Relaxed structures: Pt3Sb on amorphous HfO2

The learned potential PET-MAD made the oxide and the electrode by melting and quenching. DFT then relaxed the atoms toward forces of 0.1 eV/Å.

A periodic stack of oxide and electrode (Hf42O84Pt49Sb16), relaxed in r2SCAN:
191
Lattice="10.5 0 0 0 10.5 0 0 0 26.2879" pbc="T T T"
O 3.133 1.175 0.201
Hf 1.197 1.356 0.357
Hf 10.322 8.573 0.364
Hf 7.784 1.311 0.693
O 5.779 2.094 0.76
O 9.704 2.155 0.794
O 7.809 5.186 0.771
O 8.884 10.047 1.076
O 1.085 9.959 1.177
O 8.986 7.476 1.388
O 10.414 4.734 1.488
O 6.329 10.227 1.511
O 1.094 7.488 1.609
O 2.624 5.261 1.669
O 3.824 9.289 1.694
O 5.552 4.575 1.837
O 6.59 7.303 1.757
O 7.698 2.809 2.24
O 1.147 2.174 2.279
Hf 7.865 8.866 2.371
Hf 9.713 3.119 2.69
Hf 1.097 5.72 2.736
Hf 2.094 8.939 2.681
Hf 5.491 2.759 2.785
Hf 7.149 5.52 2.764
O 3.914 1.258 2.902
Hf 5.042 10.114 3.178
O 8.97 4.901 3.611
Hf 2.26 2.095 3.836
O 1.457 10.498 3.776
O 9.184 9.196 3.938
O 6.245 1.248 3.976
O 3.889 3.408 4.009
O 1.022 3.964 4.022
O 6.545 9.094 3.965
O 9.219 1.757 4.084
O 1.403 7.387 4.12
O 6.46 4.042 4.309
O 3.741 8.994 4.307
O 7.465 6.774 4.436
Hf 10.286 0.208 4.908
Hf 7.498 2.039 5.343
O 4.659 6.111 5.295
O 1.085 1.812 5.535
Hf 8.566 5.548 5.622
Hf 7.725 8.748 5.561
Hf 4.67 4.175 5.668
O 8.196 0.226 5.938
O 0.114 5.61 5.887
Hf 4.279 7.869 5.878
O 8.934 3.494 5.985
Hf 0.706 7.593 5.996
Hf 0.839 3.743 6.181
O 2.751 4.007 6.33
O 9.077 7.457 6.327
O 0.345 9.484 6.308
O 5.818 2.595 6.399
O 6.017 8.514 6.604
O 2.509 7.69 6.838
Pt 9.25 3.195 8.048
Pt 7.369 5.152 8.218
Pt 5.361 3.299 8.324
Sb 6.314 0.49 8.619
Pt 3.465 7.281 8.684
Sb 1.309 0.471 8.859
Sb 6.073 7.252 8.934
Sb 3.365 4.668 9.116
Pt 9.189 0.717 9.184
Pt 0.789 4.653 9.183
Sb 9.419 6.392 9.271
Pt 3.956 0.785 9.634
Pt 7.335 2.531 9.928
Pt 10.148 8.824 9.853
Pt 7.491 9.159 10.051
Pt 2.066 2.63 10.404
Pt 2.325 9.091 10.433
Pt 9.836 2.934 10.585
Pt 5.272 4.055 10.855
Pt 4.453 6.615 10.971
Pt 7.91 4.9 11.126
Pt 1.703 6.481 11.117
Pt 4.998 9.298 11.13
Pt 0.343 0.515 11.517
Pt 5.538 1.468 11.698
Pt 8.116 0.639 11.793
Pt 9.606 7.077 11.822
Pt 6.856 7.274 11.978
Pt 2.937 0.821 12.154
Pt 10.411 4.57 12.548
Pt 3.637 3.277 12.896
Sb 0.72 8.848 12.914
Pt 3.182 8.028 12.959
Sb 9.745 2.215 13.342
Pt 6.482 3.592 13.291
Pt 4.888 5.698 13.363
Sb 2.222 5.33 13.588
Sb 7.447 9.317 13.582
Sb 8.107 5.564 13.754
Pt 5.023 10.446 13.752
Pt 1.184 0.674 14.257
Pt 7.481 1.396 14.392
Pt 9.331 7.784 14.614
Pt 5.305 7.98 14.634
Sb 3.5 1.771 15.005
Pt 1.547 7.443 15.126
Pt 0.041 5.225 15.335
Pt 3.185 9.589 15.586
Pt 9.466 10.28 15.769
Pt 10.304 2.566 15.861
Pt 5.681 3.197 16.003
Pt 6.131 5.882 16.026
Pt 8.153 4.194 16.134
Pt 5.788 0.516 16.401
Pt 7.267 8.498 16.361
Pt 3.67 7.004 16.57
Sb 1.043 9.378 17.016
Sb 8.053 1.677 17.073
Sb 8.904 6.549 17.12
Pt 1.665 4.076 17.217
Pt 3.571 2.133 17.522
Pt 1.07 6.722 17.607
Sb 4.234 4.76 17.657
Sb 5.051 8.901 17.687
Pt 1.149 1.302 17.798
O 6.07 2.872 19.645
O 9.55 4.405 19.599
O 3.373 2.499 19.661
O 0.891 6.536 19.679
O 8.167 1.657 20.2
O 9.041 8.457 20.238
O 2.367 9.084 20.176
Hf 2.228 0.878 20.32
Hf 7.912 3.658 20.305
Hf 0.866 4.58 20.342
O 5.503 7.598 20.253
O 0.23 10.423 20.35
O 4.245 0.129 20.397
O 6.911 9.845 20.43
Hf 0.532 8.323 20.509
Hf 5.974 1.114 20.674
Hf 4.627 3.98 20.683
O 2.883 5.017 20.806
O 6.486 5.054 20.914
Hf 8.853 0.02 21.114
O 1.088 2.604 21.143
Hf 4.15 8.699 21.075
Hf 7.322 7.845 21.186
O 4.74 2.335 21.887
O 0.696 5.423 22.224
O 8.523 6.477 22.228
O 8.169 3.672 22.258
O 2.139 0.449 22.393
O 6.963 1.061 22.487
O 0.484 8.298 22.492
O 3.173 7.556 22.587
O 8.046 9.16 22.61
O 9.597 1.098 22.676
O 4.62 4.766 22.713
Hf 2.658 5.459 22.801
O 5.023 9.327 22.788
O 6.144 7.112 22.88
Hf 6.9 5.246 23.018
Hf 0.887 2.016 23.09
O 2.455 3.429 23.524
Hf 8.166 2.26 23.747
Hf 9.951 6.79 23.738
Hf 4.413 2.72 23.841
Hf 1.834 9.382 23.797
Hf 6.664 9.971 23.787
O 6.305 3.441 24.057
O 10 3.043 24.197
Hf 4.657 7.543 24.216
O 5.065 0.904 24.545
O 8.457 5.477 24.585
O 1.014 0.533 24.712
O 3.186 6.181 24.698
O 7.788 0.619 25.035
O 0.822 8.162 24.96
O 3.463 9.129 25.003
O 0.537 5.575 25.083
O 8.872 7.976 25.113
O 5.899 5.956 25.207
O 6.054 8.668 25.355
O 4.157 3.804 25.64
O 7.914 3.038 25.73
Hf 9.725 4.18 25.874
O 1.27 3.273 26.009
Hf 2.454 4.831 26.035
Hf 7.434 6.995 26.116
Hf 6.151 4.049 26.205
Hf 4.544 10.414 26.272

A periodic stack of oxide and electrode (Hf42O84Pt49Sb16), relaxed in r2SCAN:
191
Lattice="10.5 0 0 0 10.5 0 0 0 26.4371" pbc="T T T"
O 7.276 1.095 0.033
O 3.82 4.024 0.051
O 9.958 0.399 0.197
Hf 3.133 2.062 0.282
O 8.846 3.529 0.487
O 1.855 6.095 0.464
Hf 6.178 7.145 0.575
Hf 5.686 10.495 0.616
Hf 6.858 3.003 0.66
O 1.621 8.709 0.866
O 4.551 8.778 0.913
O 7.175 8.979 1.039
O 4.376 6.354 1.063
O 9.724 8.441 1.327
O 5.038 1.963 1.352
O 10.051 5.557 1.352
Hf 0.203 3.641 1.567
O 2.455 0.724 1.663
Hf 0.43 10.204 1.785
O 7.605 6.415 1.879
O 2.257 3.341 2.043
Hf 0.722 7.08 2.011
Hf 3.966 4.671 2.14
O 5.917 4.239 2.191
O 0.118 1.805 2.409
O 7.494 2.358 2.616
O 5.707 10.474 2.657
Hf 8.14 8.367 2.827
O 9.067 10.297 2.873
O 2.581 7.774 2.981
Hf 4.274 9.063 3.21
Hf 7.521 4.768 3.442
O 5.929 7.974 3.368
Hf 2.325 1.675 3.513
O 1.267 5.566 3.479
Hf 5.746 1.818 3.606
O 9.416 3.845 3.65
O 9.805 7.441 3.626
Hf 9.022 1.553 3.815
O 3.99 2.982 3.778
O 1.218 10.319 3.783
O 4.146 5.595 3.899
O 3.915 0.441 4.311
O 6.336 3.752 4.701
O 7.587 6.286 4.667
O 1.12 2.504 4.836
Hf 2.629 6.799 4.77
O 7.907 8.81 4.804
O 7.205 1.082 4.852
Hf 0.617 4.408 4.993
O 4.02 8.231 5.103
Hf 4.486 4.184 5.516
Hf 6.071 7.612 5.49
O 1.055 7.852 5.544
O 9.592 0.733 5.585
Hf 9.308 7.269 5.679
Hf 0.721 9.885 5.692
O 2.458 4.935 5.77
O 9.956 5.46 6.146
O 5.842 9.66 6.186
O 4.535 2.307 6.334
O 5.188 5.934 6.311
Hf 7.894 10.145 6.32
Hf 4.215 0.385 6.495
O 2.265 0.06 6.609
O 9.656 9.033 6.741
O 7.549 7.61 6.925
Sb 7.627 2.455 8.063
Pt 4.854 6.247 8.387
Sb 3.147 8.113 8.51
Sb 1.916 4.122 8.88
Pt 7.212 7.646 9.023
Pt 7.093 10.416 9.046
Pt 9.472 4.095 9.065
Pt 6.81 4.703 9.21
Pt 4.392 10.271 9.17
Pt 9.472 9.338 9.631
Sb 9.557 6.628 9.699
Pt 5.646 2.067 9.805
Pt 2.97 1.931 9.903
Pt 9.076 1.562 10.09
Sb 1.139 0.1 10.17
Pt 4.294 4.344 10.207
Pt 1.31 7.822 10.339
Pt 4.037 7.148 10.814
Pt 0.635 3.025 10.909
Pt 5.991 8.935 11.024
Pt 1.989 5.385 11.256
Pt 7.328 3.347 11.461
Pt 8.21 7.574 11.748
Pt 9.519 4.978 11.781
Pt 4.249 0.42 11.855
Pt 8.348 10.304 11.986
Pt 2.849 2.942 12.528
Pt 2.422 9.114 12.468
Pt 0.908 0.864 12.617
Pt 4.696 5.114 12.751
Pt 0.288 7.159 12.843
Sb 6.312 1.442 12.949
Pt 9.332 2.489 13.013
Sb 7.213 5.505 13.062
Sb 4.4 7.676 13.457
Pt 6.43 9.16 13.655
Sb 1.788 5.051 13.871
Sb 10.189 9.455 13.896
Pt 2.932 0.767 14.316
Pt 4.661 2.891 14.542
Pt 8.354 7.379 14.52
Pt 7.344 3.433 14.622
Pt 9.714 4.816 14.572
Pt 8.151 0.615 14.697
Pt 1.001 2.663 14.674
Pt 2.212 7.525 14.891
Pt 4.007 5.431 15.407
Pt 3.92 9.332 16.003
Pt 1.271 9.837 16.023
Pt 6.603 9.446 16.318
Pt 6.233 1.58 16.433
Pt 1.145 5.408 16.498
Pt 6.533 6.757 16.502
Pt 9.246 9.24 16.547
Pt 10.045 1.495 16.614
Sb 3.676 1.288 16.759
Pt 6.063 4.21 16.758
Sb 8.77 3.823 16.889
Pt 9.141 6.419 16.985
Pt 1.731 2.896 17.382
Pt 3.164 7.021 17.426
Sb 0.713 7.775 17.81
Sb 3.717 4.552 17.959
Sb 8.007 0.531 18.061
Sb 5.272 8.268 18.198
O 7.505 4.721 19.582
O 3.057 0.946 19.653
O 0.239 7.056 19.695
Hf 8.607 6.357 19.947
O 7.795 8.117 19.985
Hf 1.684 2.314 20.109
O 5.801 10.214 20.366
O 2.092 4.271 20.518
O 10.38 1.948 20.67
O 4.981 3.038 20.997
Hf 4.423 0.907 21.057
Hf 1.338 6.112 21.2
Hf 6.699 4.195 21.294
O 9.864 5.59 21.431
Hf 7.248 9.33 21.442
O 9.305 9.99 21.507
O 7.338 6.06 21.721
O 3.357 6.186 21.74
O 2.67 2.107 21.976
O 8.238 3.284 22.112
O 3.384 9.747 22.095
Hf 9.264 1.405 22.21
Hf 3.477 4.035 22.155
O 7.267 0.791 22.33
O 1.374 7.81 22.378
O 5.658 8.149 22.508
O 5.367 4.795 22.921
Hf 3.624 7.876 22.885
O 1.293 4.919 22.991
O 8.353 8.254 23.002
Hf 10.353 8.983 22.986
O 4.857 1.106 23.138
Hf 9.627 4.589 23.151
O 0.721 0.308 23.32
O 10.189 2.748 23.619
Hf 6.992 6.954 23.58
Hf 3.126 0.357 23.831
O 3.318 3.733 24.148
O 8.002 5.225 24.174
O 8.777 0.612 24.329
Hf 6.574 1.027 24.268
O 2.974 6.499 24.585
O 3.249 8.99 24.616
Hf 5.119 4.635 24.922
O 10.155 8.729 24.896
Hf 0.113 1.418 25.034
O 6.225 2.935 25.041
O 10.329 5.344 25.003
O 5.47 6.753 25.017
Hf 1.825 4.935 25.064
O 6.572 9.68 25.059
O 2.021 1.022 25.374
O 4.438 0.826 25.606
O 7.91 7.363 25.654
Hf 8.579 9.44 25.864
O 1.045 3.14 26.188
Hf 8.701 5.553 26.209
Hf 3.058 7.707 26.335
O 6.66 5.019 26.382

A periodic stack of oxide and electrode (Hf42O84Pt49Sb16), relaxed in r2SCAN:
191
Lattice="10.5 0 0 0 10.5 0 0 0 26.5214" pbc="T T T"
Hf 1.057 0.676 0.286
O 0.579 9.216 0.331
Hf 4.708 5.716 0.429
O 2.992 7.57 0.401
O 9.229 0.634 0.598
O 9.22 7.421 0.643
O 7.301 9.22 0.605
O 6.848 5.546 0.678
Hf 7.811 3.82 0.769
Hf 3.815 2.764 1.072
O 5.351 1.197 1.226
Hf 1.004 7.408 1.172
O 1.838 3.444 1.45
O 5.284 7.361 1.534
Hf 7.333 7.396 1.563
O 2.541 10.335 1.605
Hf 4.091 9.082 1.753
O 4.2 4.633 2.039
O 9.529 3.432 2.133
O 0.611 1.1 2.229
O 7.216 2.814 2.441
O 0.63 5.904 2.462
Hf 9.152 1.38 2.637
O 0.095 8.353 2.848
O 7.522 0.284 3.033
O 2.676 8.147 3.014
O 4.016 2.341 3.072
Hf 0.814 3.968 3.203
O 7.841 5.887 3.154
Hf 5.867 1.428 3.281
O 7.136 8.297 3.3
Hf 1.216 9.999 3.347
O 4.798 10.013 3.425
Hf 4.223 4.171 4.071
Hf 10.039 6.821 4.138
O 9.843 10.463 4.103
Hf 7.996 4.123 4.233
O 2.409 4.979 4.215
O 1.415 2.515 4.393
O 4.848 6.087 4.424
O 9.929 4.799 4.547
O 8.922 2.308 4.57
O 6.033 3.203 4.61
Hf 2.834 6.968 4.627
Hf 7.916 9.68 4.749
Hf 6.696 6.915 4.815
O 2.414 10.469 4.893
O 8.67 7.815 5.189
O 6.189 0.744 5.283
O 1.019 7.194 5.288
Hf 4.496 9.779 5.451
O 7.36 5.295 5.682
O 6.258 8.694 5.712
Hf 2.309 1.752 5.928
O 3.813 3.217 5.908
O 3.65 8.108 5.948
Hf 9.28 1.753 6.459
O 8.677 10.405 6.545
Hf 5.538 2.283 6.572
O 4.075 0.801 6.709
O 7.57 2.726 6.855
O 0.689 1.799 7.005
Sb 7.924 6.02 8.617
Pt 9.003 9.868 8.551
Sb 1.155 4.81 8.663
Pt 8.133 3.15 8.856
Pt 5.574 7.301 8.924
Sb 6.478 9.77 8.948
Pt 5.74 4.527 8.96
Pt 5.698 1.742 9.333
Pt 3.294 3.141 9.315
Pt 3.443 5.828 9.473
Pt 3.198 8.519 9.61
Sb 10.046 1.57 9.712
Sb 3.334 0.612 10.039
Pt 0.785 9.701 10.073
Pt 1.078 7.006 10.209
Pt 9.006 7.879 10.336
Pt 9.685 5.149 10.456
Pt 1.105 3.217 10.924
Pt 6.682 8.824 11.356
Pt 8.915 10.44 11.38
Pt 8.442 2.988 11.496
Sb 5.845 3.497 11.499
Pt 7.191 5.95 11.476
Sb 4.631 7.159 11.552
Pt 3.448 4.53 11.864
Pt 6.559 0.944 12.11
Pt 1.726 0.785 12.155
Pt 4.309 9.951 12.192
Pt 1.979 8.493 12.29
Pt 9.88 6.943 12.643
Pt 1.09 4.908 13.047
Sb 10.353 9.411 13.459
Sb 2.63 2.746 13.616
Pt 5.402 5.289 13.606
Sb 9.62 3.356 13.804
Sb 7.525 7.004 13.927
Pt 6.986 2.878 13.957
Pt 6.288 9.286 14.034
Pt 8.399 0.44 14.12
Pt 4.715 1.302 14.124
Pt 4.071 7.708 14.064
Pt 1.417 7.105 14.579
Pt 0.521 1.308 14.681
Pt 2.8 10.084 14.696
Pt 9.659 5.699 15.025
Pt 3.018 4.948 15.077
Pt 7.134 4.979 15.685
Pt 5.04 3.337 15.881
Pt 6.424 0.867 16.147
Pt 0.572 9.264 16.096
Pt 2.701 2.11 16.263
Pt 8.934 2.437 16.284
Pt 4.945 6.364 16.298
Pt 2.98 8.066 16.599
Pt 6.453 8.703 16.645
Pt 8.741 10.215 16.743
Pt 9.028 7.669 17.083
Sb 4.16 10.479 17.115
Pt 1.247 4.15 17.21
Sb 0.906 6.667 17.217
Sb 0.457 1.169 17.44
Pt 9.131 4.846 17.468
Sb 6.849 2.979 17.735
Sb 6.922 6.453 18.058
Pt 4.643 8.41 18.649
O 1.272 6.87 19.538
O 3.818 4.872 19.587
O 1.418 10.498 19.566
Hf 1.943 4.877 19.795
O 4.266 1.53 19.958
O 9.287 8.429 20.16
O 1.498 2.936 20.433
Hf 0.859 8.724 20.355
O 4.795 7.54 20.566
O 7.895 1.179 20.683
Hf 5.325 5.508 20.678
Hf 2.522 1.156 20.79
O 6.295 3.653 20.896
Hf 5.958 1.561 21.152
O 9.668 4.625 21.197
O 6.208 9.968 21.241
Hf 8.348 9.811 21.315
O 7.211 5.916 21.569
Hf 9.209 6.707 21.568
O 2.405 9.396 21.639
Hf 4.49 9.13 21.741
O 2.03 5.029 21.88
O 0.443 7.577 22.053
O 10.226 10.043 22.054
O 4.178 0.727 22.31
Hf 0.674 3.514 22.32
Hf 7.879 3.976 22.253
O 7.902 8.134 22.45
O 4.687 5.737 22.52
O 1.751 1.768 22.706
O 6.792 2.266 22.957
O 9.41 2.801 23.193
O 9.066 5.755 23.352
Hf 6.513 6.817 23.51
O 5.111 8.431 23.466
Hf 0.875 9.067 23.478
O 3.976 3.334 23.803
Hf 3.054 5.336 23.761
O 6.831 4.715 23.896
O 2.348 7.267 23.956
Hf 3.239 1.359 24.072
O 1.286 4.214 24.137
O 2.604 9.892 24.434
Hf 5.812 3.102 24.546
O 10.051 8.102 24.606
O 0.028 0.11 24.815
O 5.151 1.163 24.821
Hf 9.167 1.646 24.838
O 7.9 10.488 24.845
O 4.791 6.434 24.998
O 7.505 7.281 25.146
Hf 3.712 8.247 25.07
Hf 9.278 6.307 25.252
O 0.191 2.362 25.924
O 7.46 2.361 25.867
O 3.038 4.786 25.965
O 2.744 1.754 26.072
O 9.285 4.455 26.089
O 0.689 6.151 26.144
Hf 9.117 9.284 26.067
Hf 6.318 0.269 26.212
Hf 1.075 4.173 26.189
O 4.764 9.469 26.338
O 5.348 3.67 26.487

A periodic stack of oxide and electrode (Hf42O84Pt49Sb16), relaxed in r2SCAN:
191
Lattice="10.5 0 0 0 10.5 0 0 0 26.4347" pbc="T T T"
Hf 5.495 1.22 0.045
Hf 8.177 4.138 0.032
Hf 8.224 8.862 0.216
Hf 5.443 6.162 0.384
O 9.704 7.435 0.479
O 1.756 10.244 0.521
O 1.268 4.687 0.944
O 4.292 10.206 0.859
O 6.956 0.132 1.145
O 1.764 7.426 1.098
O 6.685 7.89 1.074
O 6.863 5.027 1.44
O 4.214 7.692 1.443
O 3.831 5.095 1.474
O 5.012 2.382 1.56
O 9.387 4.31 1.593
O 10.256 1.629 1.653
O 2.474 2.507 1.672
O 9.329 9.525 1.85
Hf 2.616 0.404 2.324
Hf 5.572 9.205 2.309
Hf 0.565 3.398 2.4
Hf 0.002 7.891 2.5
Hf 8.414 0.836 2.553
O 7.593 2.618 2.776
Hf 4.045 3.414 2.945
Hf 3.348 6.607 2.947
O 1.434 9.42 3.002
Hf 8.011 4.625 3.172
O 9.05 6.529 3.208
O 1.314 6.435 3.386
O 4.075 10.139 3.428
O 7.073 9.972 3.554
O 2.096 3.977 3.781
O 4.698 5.155 3.762
O 5.026 7.848 3.774
O 1.713 1.339 3.922
O 9.703 3.606 4.063
O 10.021 8.567 4.437
O 9.239 0.733 4.488
O 4.306 2.442 4.673
Hf 0.771 10.127 4.831
O 7.307 5.532 4.879
O 3.128 6.852 5.045
Hf 8.772 7.027 5.215
Hf 1.479 5.545 5.265
Hf 4.197 8.824 5.398
Hf 7.493 10.276 5.452
Hf 2.299 2.585 5.584
Hf 4.921 5.536 5.75
O 2.354 9.457 5.747
O 5.516 10.386 5.84
Hf 9.577 2.516 5.859
O 7.51 1.764 6.092
O 0.717 3.748 6.09
O 3.116 4.565 6.142
O 10.365 6.332 6.058
O 0.599 1.248 6.175
O 7.959 8.561 6.183
Hf 5.435 1.954 6.52
O 5.158 7.388 6.529
O 5.689 3.908 6.637
O 3.405 1.763 7.023
Sb 7.874 5.852 8.452
Pt 8.71 3.331 8.614
Pt 5.221 6.826 8.615
Pt 0.367 1.701 8.775
Sb 2.873 1.077 8.945
Pt 6.037 3.84 8.877
Sb 8.379 0.62 8.966
Pt 4.101 9.272 9.007
Pt 5.702 0.977 9.1
Sb 3.285 5.106 9.23
Sb 1.377 8.513 9.152
Pt 6.935 8.968 9.31
Pt 9.415 7.656 9.666
Pt 3.99 2.812 10.418
Sb 0.177 3.746 10.384
Pt 1.12 6.206 10.553
Pt 1.034 0.139 10.934
Pt 7.162 6.741 10.869
Pt 7.434 1.943 11.008
Pt 4.456 6.383 11.192
Pt 8.901 9.884 11.254
Sb 6.31 4.301 11.415
Sb 5.315 9.175 11.444
Pt 2.591 8.452 11.485
Pt 1.959 2.466 12.012
Pt 5.174 1.126 12.222
Pt 9.804 1.926 12.2
Pt 9.388 7.311 12.306
Pt 4.035 4.064 12.88
Pt 0.108 4.502 13.021
Sb 2.417 6.177 12.951
Sb 0.411 9.271 13.138
Pt 7.052 8.417 13.278
Pt 3.018 10.415 13.26
Pt 7.723 0.576 13.419
Pt 7.931 3.492 13.371
Pt 5.981 5.873 13.69
Pt 4.257 8.021 13.791
Sb 8.534 5.863 14.255
Pt 3.026 2.175 14.517
Pt 5.695 2.583 14.466
Sb 0.421 2.303 14.606
Pt 0.516 6.848 14.665
Pt 5.394 10.317 14.756
Pt 2.189 4.68 15.084
Pt 9.792 10.489 15.163
Pt 1.795 9.162 15.38
Pt 7.517 1.42 16.02
Pt 4.743 4.603 15.965
Pt 7.546 9.068 15.984
Pt 7.545 4.13 16.202
Pt 6.145 6.811 16.227
Pt 3.247 7.08 16.211
Pt 3.393 0.528 16.585
Pt 8.754 6.741 16.631
Pt 9.73 2.649 16.905
Sb 5.297 2.314 17.14
Pt 1.896 2.71 17.084
Pt 0.394 5.051 17.107
Sb 4.905 8.914 17.059
Pt 0.706 7.754 17.35
Pt 0.839 0.092 17.472
Sb 8.735 10.462 17.831
Sb 2.886 5.096 17.858
Pt 8.632 4.62 18.494
O 1.375 0.529 19.421
O 0.152 7.31 19.496
Hf 1.056 9.022 20.02
O 3.101 9.065 20.071
O 5.029 0.23 20.244
O 3.814 2.724 20.243
O 6.873 7.95 20.346
Hf 3.092 0.771 20.412
O 8.692 5.308 20.502
O 4.768 6.395 20.632
O 10.079 2.433 20.677
O 6.247 3.979 20.687
O 9.822 9.892 20.732
O 7.46 1.599 20.803
Hf 3.668 4.668 20.898
Hf 4.934 8.646 20.85
O 1.807 5.16 21.054
Hf 6.719 5.988 21.148
Hf 8.396 3.305 21.203
Hf 0.096 6.171 21.165
Hf 5.606 2.019 21.31
Hf 8.143 9.133 21.516
O 1.075 7.833 21.88
O 1.722 10.418 21.857
Hf 10.392 1.046 21.985
O 8.865 7.406 22.196
O 6.266 9.585 22.241
O 3.884 1.244 22.353
O 3.973 8.389 22.632
O 4.394 4.171 22.686
O 7.395 4.712 22.842
O 8.759 0.013 22.946
O 1.296 2.415 22.93
O 10.055 5.181 22.914
O 9.15 2.517 23.035
O 6.338 6.943 22.952
O 6.391 2.237 23.211
Hf 2.085 8.851 23.281
Hf 8.254 6.302 23.851
Hf 2.738 1.295 23.972
Hf 5.687 8.697 24.007
Hf 0.205 3.665 24.11
Hf 5.749 3.978 24.102
O 0.997 0.059 24.282
Hf 7.963 1.281 24.314
O 3.474 9.884 24.614
O 7.686 8.059 24.808
O 1.718 4.867 24.93
O 6.345 10.494 24.927
O 1.715 7.738 24.954
O 4.09 2.229 25.237
O 9.503 5.286 25.343
O 6.916 5.404 25.313
O 1.528 2.365 25.5
O 9.434 2.609 25.484
O 4.707 7.628 25.453
O 4.509 4.783 25.552
O 9.004 0.049 25.694
O 6.848 2.686 25.71
Hf 0.278 0.865 26.151
Hf 0.751 6.293 26.159
Hf 2.873 3.804 26.318
Hf 3.073 8.662 26.354
